Relaxed surfaces of Mn2Co3Al (Cmmm)

Miller indices refer to the conventional cell with roughly a = 4.0 Å, b = 12.0 Å, c = 2.9 Å. A slab's termination, or an adsorbate's site, needn't be the most stable one. Unless it was free, the lattice is the bulk crystal's, which may come from another functional.

A (010) slab (2 Al, 6 Co and 4 Mn atoms, net moment 17.7 μB), relaxed in RPBE with the first 6 atoms held:
12
Lattice="2.9035 0 0 0 4.0433 0 0 0 24.4221" pbc="T T F"
Al 0 0 5.891
Co 1.452 2.022 5.958
Mn 0 2.022 7.884
Co 1.452 0 7.954
Co 1.452 2.022 9.906
Mn 0 0 9.96
Co 1.452 0 11.97
Al 0 2.022 11.959
Mn 0 0 13.978
Co 1.452 2.022 13.998
Co 1.452 0 15.96
Mn 0 2.022 16.019

A (010) slab with H added as an adsorbate (8 Al, 24 Co, 1 H and 16 Mn atoms, net moment 70 μB), relaxed in RPBE with the first 24 atoms held:
49
Lattice="5.807 4.0433 0 -5.807 4.0433 0 0 0 24.4221" pbc="T T F"
Al 0 0 5.891
Al -2.904 4.043 5.891
Al 0 4.043 5.891
Al 2.904 4.043 5.891
Co -1.452 2.022 5.958
Co 1.452 2.022 5.958
Co -1.452 6.065 5.958
Co 1.452 6.065 5.958
Mn -2.904 2.022 7.884
Mn 0 2.022 7.884
Mn 2.904 2.022 7.884
Mn 0 6.065 7.884
Co -4.355 4.043 7.954
Co -1.452 4.043 7.954
Co 1.452 4.043 7.954
Co 4.355 4.043 7.954
Co -1.452 2.022 9.906
Co 1.452 2.022 9.906
Co -1.452 6.065 9.906
Co 1.452 6.065 9.906
Mn 0 0 9.96
Mn -2.904 4.043 9.96
Mn 0 4.043 9.96
Mn 2.904 4.043 9.96
Al -2.905 2.023 11.958
Al 0.001 2.023 11.958
Al 2.905 2.022 11.961
Co -4.355 4.045 11.968
Co -1.452 4.046 11.971
Co 1.452 4.045 11.968
Co 4.355 4.046 11.97
Al -0.001 6.066 11.961
Co -1.452 2.023 13.995
Co 1.444 2.024 14.007
Mn -5.805 4.041 13.975
Mn -2.904 4.048 13.976
Mn 0 4.048 13.976
Mn 2.901 4.041 13.975
Co -1.452 6.073 14.008
Co 1.459 6.067 14.007
Co -4.351 4.044 15.945
Co 1.448 4.044 15.945
Co -1.452 4.077 15.947
Mn -2.888 2.029 16.039
Mn -0.015 2.029 16.039
Mn 2.891 2.03 16.028
Co 4.355 4.062 15.972
Mn 0.012 6.073 16.028
H -1.452 1.33 17.035

A (010) slab with H added as an adsorbate (8 Al, 24 Co, 1 H and 16 Mn atoms, net moment 69.9 μB), relaxed in RPBE with the first 24 atoms held:
49
Lattice="5.807 4.0433 0 -5.807 4.0433 0 0 0 24.4221" pbc="T T F"
Al 0 0 5.891
Al -2.904 4.043 5.891
Al 0 4.043 5.891
Al 2.904 4.043 5.891
Co -1.452 2.022 5.958
Co 1.452 2.022 5.958
Co -1.452 6.065 5.958
Co 1.452 6.065 5.958
Mn -2.904 2.022 7.884
Mn 0 2.022 7.884
Mn 2.904 2.022 7.884
Mn 0 6.065 7.884
Co -4.355 4.043 7.954
Co -1.452 4.043 7.954
Co 1.452 4.043 7.954
Co 4.355 4.043 7.954
Co -1.452 2.022 9.906
Co 1.452 2.022 9.906
Co -1.452 6.065 9.906
Co 1.452 6.065 9.906
Mn 0 0 9.96
Mn -2.904 4.043 9.96
Mn 0 4.043 9.96
Mn 2.904 4.043 9.96
Al -2.904 2.022 11.965
Al 0 2.024 11.964
Al 2.904 2.022 11.965
Co -4.353 4.043 11.967
Co -1.45 4.043 11.965
Co 1.45 4.043 11.965
Co 4.353 4.043 11.967
Al 0 6.063 11.964
Mn 0 0 13.958
Co -1.45 2.022 14.006
Co 1.45 2.022 14.006
Mn -2.903 4.043 13.981
Mn 0 4.043 13.988
Mn 2.903 4.043 13.981
Co -1.45 6.065 14.006
Co 1.45 6.065 14.006
Mn -2.904 2.022 16.044
Mn 2.904 2.022 16.044
Co -4.362 4.043 15.959
Co -1.463 4.043 15.95
Co 1.463 4.043 15.95
Co 4.362 4.043 15.959
Mn 0 2.027 16.062
Mn 0 6.059 16.062
H 0 0 16.894

A (010) slab with H added as an adsorbate (8 Al, 24 Co, 1 H and 16 Mn atoms, net moment 69.8 μB), relaxed in RPBE with the first 24 atoms held:
49
Lattice="5.807 4.0433 0 -5.807 4.0433 0 0 0 24.4221" pbc="T T F"
Al 0 0 5.891
Al -2.904 4.043 5.891
Al 0 4.043 5.891
Al 2.904 4.043 5.891
Co -1.452 2.022 5.958
Co 1.452 2.022 5.958
Co -1.452 6.065 5.958
Co 1.452 6.065 5.958
Mn -2.904 2.022 7.884
Mn 0 2.022 7.884
Mn 2.904 2.022 7.884
Mn 0 6.065 7.884
Co -4.355 4.043 7.954
Co -1.452 4.043 7.954
Co 1.452 4.043 7.954
Co 4.355 4.043 7.954
Co -1.452 2.022 9.906
Co 1.452 2.022 9.906
Co -1.452 6.065 9.906
Co 1.452 6.065 9.906
Mn 0 0 9.96
Mn -2.904 4.043 9.96
Mn 0 4.043 9.96
Mn 2.904 4.043 9.96
Al -2.903 2.022 11.964
Al 0 2.024 11.963
Al 2.903 2.022 11.964
Co -4.353 4.044 11.967
Co -1.451 4.044 11.965
Co 1.451 4.044 11.965
Co 4.353 4.044 11.967
Al 0 6.064 11.962
Mn 0 0.003 13.957
Co -1.451 2.023 14.004
Co 1.451 2.023 14.004
Mn -2.904 4.045 13.98
Mn 0 4.045 13.985
Mn 2.904 4.045 13.98
Co -1.451 6.065 14.003
Co 1.451 6.065 14.003
Co -1.463 4.041 15.945
Co 1.463 4.041 15.945
Co -4.371 4.037 15.956
Co 4.371 4.037 15.956
Mn -2.9 6.063 16.042
Mn 0 6.051 16.048
Mn 2.9 6.063 16.042
Mn 0 2.037 16.051
H 0 7.829 16.891

A (010) slab with N added as an adsorbate (8 Al, 24 Co, 16 Mn and 1 N atoms, net moment 67.6 μB), relaxed in RPBE with the first 24 atoms held:
49
Lattice="5.807 4.0433 0 -5.807 4.0433 0 0 0 24.4221" pbc="T T F"
Al 0 0 5.891
Al -2.904 4.043 5.891
Al 0 4.043 5.891
Al 2.904 4.043 5.891
Co -1.452 2.022 5.958
Co 1.452 2.022 5.958
Co -1.452 6.065 5.958
Co 1.452 6.065 5.958
Mn -2.904 2.022 7.884
Mn 0 2.022 7.884
Mn 2.904 2.022 7.884
Mn 0 6.065 7.884
Co -4.355 4.043 7.954
Co -1.452 4.043 7.954
Co 1.452 4.043 7.954
Co 4.355 4.043 7.954
Co -1.452 2.022 9.906
Co 1.452 2.022 9.906
Co -1.452 6.065 9.906
Co 1.452 6.065 9.906
Mn 0 0 9.96
Mn -2.904 4.043 9.96
Mn 0 4.043 9.96
Mn 2.904 4.043 9.96
Al -2.904 2.021 11.962
Al 0 2.019 11.969
Al 2.904 2.021 11.962
Co -4.352 4.043 11.977
Co -1.439 4.043 11.96
Co 1.439 4.043 11.96
Co 4.352 4.043 11.977
Al 0 6.068 11.969
Mn -2.866 4.043 13.945
Mn 2.866 4.043 13.945
Mn 0 0 13.98
Co -1.457 2.011 14.019
Co 1.457 2.011 14.019
Mn 0 4.043 13.996
Co -1.457 6.075 14.019
Co 1.457 6.075 14.019
Co -4.138 4.041 15.946
Co -1.439 4.043 15.947
Co 1.439 4.043 15.947
Co 4.138 4.041 15.946
Mn -2.903 2.021 16.049
Mn 2.903 2.021 16.049
Mn 0 1.986 16.096
Mn 0 6.101 16.098
N 0 0.003 16.506

A (010) slab with N added as an adsorbate (8 Al, 24 Co, 16 Mn and 1 N atoms, net moment 68.2 μB), relaxed in RPBE with the first 24 atoms held:
49
Lattice="5.807 4.0433 0 -5.807 4.0433 0 0 0 24.4221" pbc="T T F"
Al 0 0 5.891
Al -2.904 4.043 5.891
Al 0 4.043 5.891
Al 2.904 4.043 5.891
Co -1.452 2.022 5.958
Co 1.452 2.022 5.958
Co -1.452 6.065 5.958
Co 1.452 6.065 5.958
Mn -2.904 2.022 7.884
Mn 0 2.022 7.884
Mn 2.904 2.022 7.884
Mn 0 6.065 7.884
Co -4.355 4.043 7.954
Co -1.452 4.043 7.954
Co 1.452 4.043 7.954
Co 4.355 4.043 7.954
Co -1.452 2.022 9.906
Co 1.452 2.022 9.906
Co -1.452 6.065 9.906
Co 1.452 6.065 9.906
Mn 0 0 9.96
Mn -2.904 4.043 9.96
Mn 0 4.043 9.96
Mn 2.904 4.043 9.96
Al -0.004 2.02 11.961
Co -4.355 4.046 11.973
Co -1.452 4.042 11.968
Co 1.452 4.038 11.972
Co 4.355 4.042 11.968
Al -2.9 6.064 11.961
Al 0.01 6.064 11.958
Al 2.893 6.064 11.958
Mn 0.004 0.002 13.983
Co -1.474 2.019 13.998
Co 1.452 2.019 13.988
Mn -2.907 4.046 13.983
Mn 0.003 4.036 13.983
Mn 2.9 4.036 13.983
Co -1.429 6.063 13.998
Co 1.452 6.062 14.029
Co -1.451 4.04 15.936
Co 4.355 4.04 15.936
Mn -0.16 2.019 16.021
Co 1.452 3.899 15.996
Co -4.355 4.183 15.996
Mn -2.743 6.062 16.021
Mn 0.042 6.062 16.06
Mn 2.861 6.062 16.06
N 1.452 2.02 16.81

A (010) slab (8 Al, 24 Co and 16 Mn atoms, net moment 70.5 μB), relaxed in RPBE with the first 24 atoms held:
48
Lattice="5.807 4.0433 0 -5.807 4.0433 0 0 0 24.4221" pbc="T T F"
Al 0 0 5.891
Al -2.904 4.043 5.891
Al 0 4.043 5.891
Al 2.904 4.043 5.891
Co -1.452 2.022 5.958
Co 1.452 2.022 5.958
Co -1.452 6.065 5.958
Co 1.452 6.065 5.958
Mn -2.904 2.022 7.884
Mn 0 2.022 7.884
Mn 2.904 2.022 7.884
Mn 0 6.065 7.884
Co -4.355 4.043 7.954
Co -1.452 4.043 7.954
Co 1.452 4.043 7.954
Co 4.355 4.043 7.954
Co -1.452 2.022 9.906
Co 1.452 2.022 9.906
Co -1.452 6.065 9.906
Co 1.452 6.065 9.906
Mn 0 0 9.96
Mn -2.904 4.043 9.96
Mn 0 4.043 9.96
Mn 2.904 4.043 9.96
Al -2.903 2.022 11.959
Al 0 2.022 11.959
Al 2.903 2.022 11.959
Co -4.355 4.043 11.971
Co -1.452 4.043 11.971
Co 1.452 4.043 11.971
Co 4.355 4.043 11.971
Al 0 6.065 11.959
Mn 0 0 13.979
Co -1.452 2.022 14.001
Co 1.452 2.022 14.001
Mn -2.904 4.043 13.979
Mn 0 4.043 13.978
Mn 2.904 4.043 13.979
Co -1.452 6.065 14.001
Co 1.452 6.065 14.001
Mn -2.904 2.022 16.026
Mn 0 2.022 16.027
Mn 2.904 2.022 16.026
Co -4.355 4.043 15.958
Co -1.452 4.043 15.955
Co 1.452 4.043 15.955
Co 4.355 4.043 15.958
Mn 0 6.065 16.027
